Relaxed structures: Fd-3m ScNi2(111) on P6/mmm LaCu2(0001)

3 cells of ScNi2(111) on 4 of LaCu2(0001), with [11-2] along [11-20]; the film is strained by +2.3% and +2.3% in the plane and −1.5% along its normal. The learned potential PET-MAD placed the film on the substrate, for up to three pairs of terminations. DFT then relaxed up to 6 Å on each side of the interface, with the rest of the substrate held and the rest of the film rigid, and the same atoms of each slab alone.

The interface (24 Cu, 12 La, 36 Ni and 18 Sc atoms), relaxed in r2SCAN+rVV10:
90
Lattice="8.5666 0 0 -4.2833 7.4189 0 0 0 34.56" pbc="T T F"
La 2.144 3.703 6.826
La 6.427 3.703 6.826
La 0.002 7.413 6.826
La 4.285 7.413 6.826
Cu 2.146 1.233 8.459
Cu 6.429 1.233 8.459
Cu 0.002 2.469 8.461
Cu 4.286 2.469 8.461
Cu 0.004 4.942 8.459
Cu 4.288 4.942 8.459
Cu -2.139 6.179 8.461
Cu 2.144 6.179 8.461
La 2.135 3.703 10.418
La 6.418 3.703 10.418
La -0.007 7.413 10.418
La 4.277 7.413 10.418
Cu 2.139 1.223 12.295
Cu 6.416 1.228 12.31
Cu -0.02 2.473 12.312
Cu 4.267 2.468 12.303
Cu 0.002 4.941 12.303
Cu 4.279 4.936 12.307
Cu -2.159 6.188 12.296
Cu 2.117 6.181 12.303
La -2.14 3.741 14.199
La 2.143 3.674 14.203
La 4.237 7.414 14.199
La -0.019 7.418 14.253
Cu -0.015 2.475 15.875
Cu 4.263 4.944 15.877
Cu 2.083 1.196 15.97
Cu 6.403 1.286 15.951
Cu 4.325 2.487 15.97
Cu 0.033 4.934 15.963
Cu 2.111 6.129 15.96
Cu -2.2 6.215 15.961
Ni 5.672 0.011 17.827
Ni -0.699 1.232 17.816
Ni 3.555 1.23 17.841
Ni 1.395 2.511 17.82
Ni -0.76 3.691 17.82
Ni 3.519 3.741 17.817
Ni 5.678 4.919 17.824
Ni -0.73 6.204 17.835
Ni 3.581 6.197 17.816
Sc 1.434 0.011 18.85
Sc 5.683 2.467 18.834
Sc 1.394 4.984 18.838
Ni 7.129 0.011 19.694
Ni 2.827 2.496 19.698
Ni -1.458 4.94 19.697
Sc 4.267 0.015 20.122
Sc -0.021 2.485 20.093
Sc 4.259 4.954 20.093
Ni -0.003 0.015 21.585
Ni 2.116 1.247 21.589
Ni 6.401 1.264 21.581
Ni 4.277 2.49 21.581
Ni 2.113 3.739 21.588
Ni 6.4 3.715 21.595
Ni -0.006 4.96 21.581
Ni -2.168 6.208 21.581
Ni 2.121 6.191 21.589
Sc 4.269 0.024 23.054
Sc -0.014 2.497 23.054
Sc 4.269 4.97 23.054
Ni 1.411 0.021 23.525
Ni 5.695 2.494 23.525
Ni 1.411 4.967 23.525
Sc 7.124 0.023 23.918
Sc 2.84 2.496 23.918
Sc -1.443 4.969 23.918
Ni 2.835 0.02 25.477
Ni 0.701 1.253 25.477
Ni 4.982 1.259 25.477
Ni 7.118 2.493 25.477
Ni 0.699 3.732 25.477
Ni 4.984 3.726 25.477
Ni 2.835 4.966 25.477
Ni 0.701 6.199 25.477
Ni 4.982 6.205 25.477
Sc 7.128 0.02 26.826
Sc 2.845 2.493 26.826
Sc -1.438 4.966 26.826
Ni 4.273 0.018 27.395
Ni -0.01 2.491 27.395
Ni 4.273 4.964 27.395
Sc 1.418 0.017 27.826
Sc 5.701 2.49 27.826
Sc 1.418 4.963 27.826

The strained slab of Fd-3m ScNi2(111) alone (36 Ni and 18 Sc atoms), relaxed in r2SCAN+rVV10:
54
Lattice="8.5666 0 0 -4.2833 7.4189 0 0 0 23.04" pbc="T T F"
Ni 5.665 0.003 6.538
Ni 3.55 1.224 6.538
Ni 7.835 1.257 6.531
Ni 1.382 2.477 6.538
Ni -0.731 3.698 6.538
Ni 3.552 3.731 6.531
Ni 5.665 4.95 6.538
Ni -0.731 6.203 6.531
Ni 3.551 6.17 6.539
Sc 1.4 0.004 7.622
Sc 5.684 2.476 7.618
Sc 1.401 4.95 7.624
Ni 7.114 0.008 8.36
Ni 2.83 2.481 8.36
Ni -1.453 4.954 8.36
Sc 4.256 0.004 8.78
Sc -0.029 2.477 8.78
Sc 4.258 4.948 8.78
Ni 8.546 0.005 10.263
Ni 2.115 1.241 10.266
Ni 6.395 1.247 10.263
Ni 4.263 2.478 10.263
Ni 2.112 3.72 10.263
Ni 6.398 3.714 10.266
Ni -0.02 4.951 10.263
Ni -2.171 6.193 10.263
Ni 2.115 6.187 10.266
Sc 4.263 0.015 11.73
Sc -0.021 2.488 11.73
Sc 4.263 4.961 11.73
Ni 1.405 0.012 12.2
Ni 5.688 2.485 12.2
Ni 1.405 4.958 12.2
Sc 7.117 0.014 12.594
Sc 2.834 2.487 12.594
Sc -1.449 4.96 12.594
Ni 2.828 0.011 14.152
Ni 0.695 1.244 14.152
Ni 4.976 1.25 14.153
Ni 7.112 2.484 14.152
Ni 0.693 3.723 14.153
Ni 4.978 3.717 14.152
Ni 2.828 4.957 14.152
Ni 0.695 6.19 14.152
Ni 4.976 6.196 14.153
Sc 7.122 0.011 15.502
Sc 2.839 2.484 15.502
Sc -1.445 4.957 15.502
Ni 4.267 0.009 16.071
Ni -0.017 2.482 16.071
Ni 4.267 4.955 16.071
Sc 1.411 0.008 16.501
Sc 5.695 2.481 16.501
Sc 1.411 4.954 16.501

The interface (24 Cu, 12 La, 36 Ni and 18 Sc atoms), relaxed in r2SCAN+rVV10:
90
Lattice="8.5666 0 0 -4.2833 7.4189 0 0 0 34.56" pbc="T T F"
La 2.144 3.703 6.896
La 6.427 3.703 6.896
La 0.002 7.413 6.896
La 4.285 7.413 6.896
Cu 2.146 1.233 8.529
Cu 6.429 1.233 8.529
Cu 0.002 2.469 8.532
Cu 4.286 2.469 8.532
Cu 0.004 4.942 8.529
Cu 4.288 4.942 8.529
Cu -2.139 6.179 8.532
Cu 2.144 6.179 8.532
La 2.135 3.703 10.488
La 6.418 3.703 10.488
La -0.007 7.413 10.488
La 4.277 7.413 10.488
Cu 2.13 1.226 12.38
Cu 6.419 1.227 12.358
Cu -0.016 2.464 12.382
Cu 4.274 2.478 12.376
Cu -0.002 4.947 12.386
Cu 4.283 4.938 12.396
Cu -2.156 6.181 12.357
Cu 2.122 6.184 12.403
La -2.117 3.701 14.243
La 4.243 0.033 14.254
La 2.132 3.703 14.257
La 4.265 7.405 14.261
Cu 2.057 1.262 16.01
Cu 0.027 2.435 16.013
Cu 4.322 2.545 16.036
Cu 4.309 4.902 16.016
Cu 0.025 5.008 16.021
Cu 2.066 6.175 16.008
Cu 6.41 1.239 16.39
Cu -2.135 6.195 16.396
Sc 3.667 1.004 17.92
Sc -1.056 3.714 17.897
Sc 3.683 6.439 17.919
Ni 0.691 1.271 18.081
Ni 4.929 3.738 18.099
Ni 0.695 6.186 18.079
Sc 2.088 3.723 18.373
Sc 6.384 1.239 18.987
Sc -2.175 6.19 18.993
Ni 2.103 1.281 20.111
Ni -0.016 2.504 20.105
Ni 4.225 2.513 20.11
Ni -0.007 4.953 20.099
Ni 4.229 4.953 20.122
Ni 2.104 6.177 20.112
Ni -0.013 0.059 20.187
Ni 6.348 3.729 20.184
Ni -0.014 7.402 20.187
Sc 2.103 3.726 21.491
Sc 6.389 1.261 21.773
Sc -2.179 6.208 21.777
Ni 3.523 1.273 22.077
Ni -0.732 3.732 22.074
Ni 3.522 6.193 22.083
Sc 0.696 1.295 22.549
Sc 0.7 6.156 22.548
Sc 4.908 3.728 22.55
Ni 2.826 0.035 24.02
Ni 7.111 0.023 24.019
Ni 4.957 1.266 24.016
Ni 2.827 2.496 24.019
Ni 7.109 2.508 24.02
Ni 0.674 3.739 24.016
Ni -1.456 4.969 24.019
Ni 2.826 4.981 24.02
Ni 4.957 6.212 24.016
Sc 0.679 1.262 25.511
Sc 4.963 3.735 25.511
Sc 0.679 6.208 25.511
Ni 6.391 1.265 25.915
Ni 2.107 3.738 25.915
Ni -2.176 6.211 25.915
Sc 3.534 1.261 26.66
Sc -0.749 3.734 26.66
Sc 3.534 6.207 26.66
Ni 5.659 0 27.746
Ni -0.721 1.26 27.748
Ni 1.376 2.473 27.746
Ni 3.562 3.733 27.748
Ni 5.659 4.946 27.746
Ni -0.721 6.206 27.748
Ni 1.377 0.049 27.75
Ni 5.661 2.521 27.75
Ni 1.377 4.994 27.75

The strained slab of Fd-3m ScNi2(111) alone (36 Ni and 18 Sc atoms), relaxed in r2SCAN+rVV10:
54
Lattice="8.5666 0 0 -4.2833 7.4189 0 0 0 23.04" pbc="T T F"
Sc 3.513 1.236 6.506
Sc -0.771 3.708 6.506
Sc 3.512 6.181 6.506
Ni 0.658 1.237 6.959
Ni 4.941 3.71 6.959
Ni 0.658 6.183 6.959
Sc 6.37 1.238 7.582
Sc 2.086 3.711 7.582
Sc -2.197 6.184 7.582
Ni 4.228 0.024 8.877
Ni 8.513 0.005 8.881
Ni 2.105 1.249 8.877
Ni -0.056 2.497 8.877
Ni 4.23 2.478 8.881
Ni 6.389 3.722 8.877
Ni -0.054 4.951 8.881
Ni 4.228 4.97 8.877
Ni 2.105 6.195 8.877
Sc 6.377 1.251 10.451
Sc 2.094 3.724 10.451
Sc -2.19 6.197 10.451
Ni 3.52 1.25 10.842
Ni -0.763 3.723 10.842
Ni 3.52 6.196 10.842
Sc 0.663 1.246 11.286
Sc 4.946 3.719 11.286
Sc 0.663 6.192 11.286
Ni 2.815 0.026 12.771
Ni 7.099 0.014 12.771
Ni 4.946 1.257 12.768
Ni 2.816 2.487 12.771
Ni 7.098 2.499 12.771
Ni 0.663 3.73 12.768
Ni -1.467 4.96 12.771
Ni 2.815 4.972 12.771
Ni 4.946 6.203 12.768
Sc 0.668 1.253 14.263
Sc 4.951 3.726 14.263
Sc 0.668 6.199 14.263
Ni 6.379 1.256 14.667
Ni 2.096 3.729 14.667
Ni -2.187 6.202 14.667
Sc 3.523 1.253 15.412
Sc -0.761 3.726 15.412
Sc 3.523 6.199 15.412
Ni 1.366 0.04 16.502
Ni 7.834 1.251 16.5
Ni 1.365 2.465 16.498
Ni 5.649 2.513 16.502
Ni 3.551 3.724 16.5
Ni 5.648 4.937 16.498
Ni 1.366 4.986 16.502
Ni -0.733 6.197 16.5
Ni 1.365 7.41 16.498

The interface (24 Cu, 12 La, 36 Ni and 18 Sc atoms), relaxed in r2SCAN+rVV10:
90
Lattice="8.5666 0 0 -4.2833 7.4189 0 0 0 35.84" pbc="T T F"
Cu 2.147 1.245 7.13
Cu 6.431 1.245 7.13
Cu 0.005 2.481 7.127
Cu 4.288 2.481 7.127
Cu 0.006 4.955 7.13
Cu 4.289 4.955 7.13
Cu -2.137 6.191 7.127
Cu 2.147 6.191 7.127
La 0.006 0.005 8.886
La 4.289 0.005 8.886
La -2.136 3.714 8.886
La 2.148 3.714 8.886
Cu 2.143 1.24 10.809
Cu 6.426 1.24 10.809
Cu -0.001 2.476 10.811
Cu 4.282 2.476 10.811
Cu 0.001 4.949 10.809
Cu 4.284 4.949 10.809
Cu -2.143 6.186 10.811
Cu 2.141 6.186 10.811
La 0.002 0.039 12.69
La 4.29 0.033 12.721
La -2.137 3.749 12.691
La 2.146 3.742 12.695
Cu 2.131 1.33 14.607
Cu 6.381 1.344 14.588
Cu -0.054 2.588 14.558
Cu 4.242 2.567 14.602
Cu -0.05 5.045 14.6
Cu 4.246 5.062 14.556
Cu -2.183 6.3 14.596
Cu 2.098 6.301 14.598
La -0.068 0.303 16.514
La 2.051 3.894 16.487
La 6.219 3.96 16.538
La 4.284 0.082 16.682
Ni 6.771 0.741 18.705
Ni 2.52 0.81 18.664
Ni 4.666 2.046 18.678
Ni 0.367 4.532 18.704
Ni -1.692 5.744 18.712
Ni 2.533 5.762 18.687
Ni -1.672 3.22 18.782
Ni 2.574 3.212 18.834
Ni -3.882 6.884 18.787
Sc 0.406 2.019 19.855
Sc 4.685 4.49 19.879
Sc 0.409 6.968 19.992
Ni 6.078 2.009 20.591
Ni 1.803 4.541 20.607
Ni -2.419 7.003 20.591
Sc 3.242 2.032 21.055
Sc -1.023 4.492 21.051
Sc 3.252 6.965 21.052
Ni 1.102 0.821 22.496
Ni 5.383 0.804 22.517
Ni -1.028 2.047 22.493
Ni 1.102 3.279 22.507
Ni 5.381 3.287 22.497
Ni 3.253 4.519 22.504
Ni -3.183 5.749 22.492
Ni 1.1 5.764 22.523
Ni -1.033 6.99 22.516
Sc 3.249 2.055 23.981
Sc -1.034 4.529 23.981
Sc 3.249 7.002 23.981
Ni 0.391 2.053 24.451
Ni 4.675 4.526 24.451
Ni 0.391 6.999 24.451
Sc 6.104 2.055 24.845
Sc 1.821 4.528 24.845
Sc -2.463 7.001 24.845
Ni -0.321 0.817 26.404
Ni 3.964 0.812 26.403
Ni 1.815 2.052 26.403
Ni -0.319 3.285 26.403
Ni 3.962 3.29 26.404
Ni -2.469 4.525 26.403
Ni -0.321 5.763 26.404
Ni 3.964 5.758 26.403
Ni 1.815 6.998 26.403
Sc 6.109 2.052 27.753
Sc 1.825 4.524 27.753
Sc -2.458 6.997 27.753
Ni 3.253 2.05 28.322
Ni -1.03 4.523 28.322
Ni 3.253 6.996 28.322
Sc 0.398 2.049 28.753
Sc 4.681 4.522 28.753
Sc 0.398 6.995 28.753
